Relaxed crystal structures

Al8C5N (R-3m), relaxed in r2SCAN:
{"group": "R-3m", "cell": {"a": 3.36, "c": 49.508}, "sites": [["Al", "6c", 0, 0, 0.0647], ["Al", "6c", 0, 0, 0.1468], ["Al", "6c", 0, 0, 0.3524], ["Al", "6c", 0, 0, 0.4347], ["N", "3a", 0, 0, 0], ["C", "3b", 0, 0, 0.5], ["C", "6c", 0, 0, 0.108], ["C", "6c", 0, 0, 0.391]]}

V4Al5 (C2/m), relaxed in r2SCAN:
{"group": "C2/m", "cell": {"a": 9.504, "b": 3.36, "c": 8.817, "beta": 109.51}, "sites": [["V", "4i", 0.0113, 0, 0.3366], ["V", "4i", 0.3475, 0, 0.7787], ["Al", "2a", 0, 0, 0], ["Al", "4i", 0.3306, 0, 0.1211], ["Al", "4i", 0.3318, 0, 0.4388]]}

V4Al5 (Fmmm), relaxed in r2SCAN:
{"group": "Fmmm", "cell": {"a": 3.506, "b": 4.057, "c": 36.998}, "sites": [["V", "8i", 0, 0, 0.3335], ["V", "8i", 0, 0, 0.4456], ["Al", "4a", 0, 0, 0], ["Al", "8i", 0, 0, 0.1104], ["Al", "8i", 0, 0, 0.2205]]}

ThCo2Al5 (Immm), relaxed in r2SCAN:
{"group": "Immm", "cell": {"a": 3.947, "b": 7.11, "c": 9.304}, "sites": [["Th", "2a", 0, 0, 0], ["Co", "4j", 0.5, 0, 0.2528], ["Al", "2d", 0.5, 0, 0.5], ["Al", "8l", 0, 0.1862, 0.3376]]}

Hf2CoAl3 (P63/mmc), relaxed in r2SCAN:
{"group": "P6_3/mmc", "cell": {"a": 5.2, "c": 8.257}, "sites": [["Hf", "4f", "1/3", "2/3", 0.0607], ["Co", "2a", 0, 0, 0], ["Al", "6h", 0.8338, 0.6676, 0.25]]}
